Relaxed crystal structures

TaMo3Se2S6 (Pmm2), relaxed in r2SCAN+rVV10:
{"group": "Pmm2", "cell": {"a": 3.251, "b": 12.457, "c": 5.629}, "sites": [["Ta", "1a", 0, 0, 0], ["Mo", "1b", 0, 0.5, 0.3292], ["Mo", "1c", 0.5, 0, 0.5049], ["Mo", "1d", 0.5, 0.5, 0.8414], ["Se", "2h", 0.5, 0.3664, 0.5026], ["S", "2g", 0, 0.1231, 0.3398], ["S", "2g", 0, 0.3767, 0.0016], ["S", "2h", 0.5, 0.1253, 0.8336]]}

KTaMo2Se6 (P-62m), relaxed in r2SCAN+rVV10:
{"group": "P-62m", "cell": {"a": 5.841, "c": 8.488}, "sites": [["Ta", "1a", 0, 0, 0], ["Mo", "2c", "1/3", "2/3", 0], ["Se", "6i", 0.3401, 0, 0.194], ["K", "1b", 0, 0, 0.5]]}

W2MoSe6 (P63/mcm), relaxed in r2SCAN+rVV10:
{"group": "P6_3/mcm", "cell": {"a": 5.727, "c": 13.293}, "sites": [["Mo", "2a", 0, 0, 0.25], ["W", "4c", "1/3", "2/3", 0.25], ["Se", "12k", 0.3337, 0, 0.1251]]}

NaNbMo3Se6S2 (P63/mmc), relaxed in r2SCAN+rVV10:
{"group": "P6_3/mmc", "cell": {"a": 6.649, "c": 15.183}, "sites": [["Na", "2a", 0, 0, 0], ["Nb", "2b", 0, 0, 0.25], ["Mo", "6h", 0.5054, 0.0108, 0.25], ["Se", "12k", 0.1706, 0.3412, 0.1407], ["S", "4f", "2/3", "1/3", 0.1493]]}

Mg3Al6Mo4Se6S14 (P3), relaxed in r2SCAN+rVV10:
{"group": "P3", "cell": {"a": 6.431, "c": 19.372}, "sites": [["Mg", "3d", 0.3331, -0.0002, 0], ["Se", "1a", 0, 0, 0.0772], ["Se", "1b", "1/3", "2/3", 0.0771], ["Se", "1c", "2/3", "1/3", 0.0766], ["Al", "1a", 0, 0, 0.1946], ["Al", "1b", "1/3", "2/3", 0.1946], ["Al", "1c", "2/3", "1/3", 0.194], ["S", "3d", 0.3345, 0.0011, 0.243], ["Se", "3d", 0.6667, -0.0001, 0.9231], ["Al", "3d", 0.6667, -0.0001, 0.8056], ["S", "3d", 0.334, 0.0006, 0.757], ["Mo", "1a", 0, 0, 0.4999], ["Mo", "3d", 0.4989, 0.0002, 0.4999], ["S", "3d", 0.1686, 0.3335, 0.4203], ["S", "1c", "2/3", "1/3", 0.42], ["S", "3d", 0.1686, 0.3334, 0.5794], ["S", "1c", "2/3", "1/3", 0.5797]]}

CsTaMo3Se6S2 (P-6m2), relaxed in r2SCAN+rVV10:
{"group": "P-6m2", "cell": {"a": 6.644, "c": 9.334}, "sites": [["Cs", "1b", 0, 0, 0.5], ["Ta", "1a", 0, 0, 0], ["Mo", "3j", 0.5051, 0.4949, 0], ["Se", "6n", 0.1696, 0.8304, 0.1776], ["S", "2i", "2/3", "1/3", 0.1637]]}

KTaMoSe4 (Pmm2), relaxed in r2SCAN+rVV10:
{"group": "Pmm2", "cell": {"a": 6.825, "b": 8.423, "c": 5.918}, "sites": [["Ta", "1a", 0, 0, 0.0047], ["Ta", "1c", 0.5, 0, 0], ["Mo", "2e", 0.2507, 0, 0.4971], ["Se", "2g", 0, 0.1944, 0.3401], ["Se", "2h", 0.5, 0.1941, 0.3302], ["Se", "4i", 0.2495, 0.1958, 0.8288], ["K", "1b", 0, 0.5, 0.0206], ["K", "1d", 0.5, 0.5, 0.6442]]}

RbTaMoSe4 (Pmm2), relaxed in r2SCAN+rVV10:
{"group": "Pmm2", "cell": {"a": 6.831, "b": 8.75, "c": 5.926}, "sites": [["Ta", "1a", 0, 0, 0.0047], ["Ta", "1c", 0.5, 0, -0.0006], ["Mo", "2e", 0.2507, 0, 0.4975], ["Se", "2g", 0, 0.1868, 0.3405], ["Se", "2h", 0.5, 0.1866, 0.3297], ["Se", "4i", 0.2493, 0.1884, 0.8289], ["Rb", "1b", 0, 0.5, 0.0256], ["Rb", "1d", 0.5, 0.5, 0.6409]]}

RbTaMoSe2S2 (Pmm2), relaxed in r2SCAN+rVV10:
{"group": "Pmm2", "cell": {"a": 6.691, "b": 8.615, "c": 5.809}, "sites": [["Ta", "1a", 0, 0, 0.003], ["Ta", "1c", 0.5, 0, -0.0015], ["Mo", "2e", 0.2505, 0, 0.4822], ["S", "2g", 0, 0.1774, 0.3311], ["S", "2h", 0.5, 0.1771, 0.3224], ["Se", "4i", 0.2494, 0.1929, 0.8195], ["Rb", "1b", 0, 0.5, 0.0533], ["Rb", "1d", 0.5, 0.5, 0.593]]}

CsTaMoSe2S2 (Pmm2), relaxed in r2SCAN+rVV10:
{"group": "Pmm2", "cell": {"a": 6.695, "b": 8.981, "c": 5.815}, "sites": [["Ta", "1a", 0, 0, 0.003], ["Ta", "1c", 0.5, 0, -0.0019], ["Mo", "2e", 0.2505, 0, 0.4821], ["S", "2g", 0, 0.17, 0.3313], ["S", "2h", 0.5, 0.1697, 0.3219], ["Se", "4i", 0.2492, 0.185, 0.8193], ["Cs", "1b", 0, 0.5, 0.06], ["Cs", "1d", 0.5, 0.5, 0.5866]]}

K2HfMo3Se6S2 (P-6m2), relaxed in r2SCAN+rVV10:
{"group": "P-6m2", "cell": {"a": 6.8, "c": 8.455}, "sites": [["K", "1b", 0, 0, 0.5], ["K", "1d", "1/3", "2/3", 0.5], ["Hf", "1a", 0, 0, 0], ["Mo", "3j", 0.5067, 0.4933, 0], ["Se", "6n", 0.1713, 0.8287, 0.1954], ["S", "2i", "2/3", "1/3", 0.1785]]}

RbTaMoSeS3 (Pmm2), relaxed in r2SCAN+rVV10:
{"group": "Pmm2", "cell": {"a": 6.641, "b": 8.502, "c": 11.463}, "sites": [["Mo", "1a", 0, 0, 0.0018], ["Mo", "1c", 0.5, 0, 0], ["Ta", "2e", 0.2513, 0, 0.2479], ["Ta", "1a", 0, 0, 0.512], ["Ta", "1c", 0.5, 0, 0.5099], ["Mo", "2e", 0.2509, 0, 0.759], ["S", "2g", 0, 0.1818, 0.1664], ["S", "2h", 0.5, 0.1821, 0.1614], ["Se", "4i", 0.2494, 0.1981, 0.4215], ["S", "2g", 0, 0.1792, 0.6801], ["S", "2h", 0.5, 0.1798, 0.6752], ["S", "4i", 0.2498, 0.1788, 0.9212], ["Rb", "1b", 0, 0.5, 0.018], ["Rb", "1b", 0, 0.5, 0.5387], ["Rb", "1d", 0.5, 0.5, 0.3028], ["Rb", "1d", 0.5, 0.5, 0.8265]]}

CsTaMoSe2S2 (Pmm2), no spin, relaxed in r2SCAN+rVV10:
{"group": "Pmm2", "cell": {"a": 6.718, "b": 8.815, "c": 5.807}, "sites": [["Ta", "2e", 0.2517, 0, 0.0005], ["Mo", "1a", 0, 0, 0.4868], ["Mo", "1c", 0.5, 0, 0.4825], ["S", "4i", 0.2498, 0.1726, 0.3283], ["Se", "2g", 0, 0.1886, 0.8279], ["Se", "2h", 0.5, 0.1891, 0.8138], ["Cs", "1b", 0, 0.5, 0.4795], ["Cs", "1d", 0.5, 0.5, 0.1624]]}

CsTaMoSe2S2 (Pmm2), relaxed in r2SCAN+rVV10:
{"group": "Pmm2", "cell": {"a": 6.718, "b": 8.814, "c": 5.806}, "sites": [["Ta", "2e", 0.2517, 0, 0.0005], ["Mo", "1a", 0, 0, 0.4868], ["Mo", "1c", 0.5, 0, 0.4825], ["S", "4i", 0.2498, 0.1726, 0.3284], ["Se", "2g", 0, 0.1885, 0.8279], ["Se", "2h", 0.5, 0.1891, 0.8139], ["Cs", "1b", 0, 0.5, 0.4795], ["Cs", "1d", 0.5, 0.5, 0.1625]]}
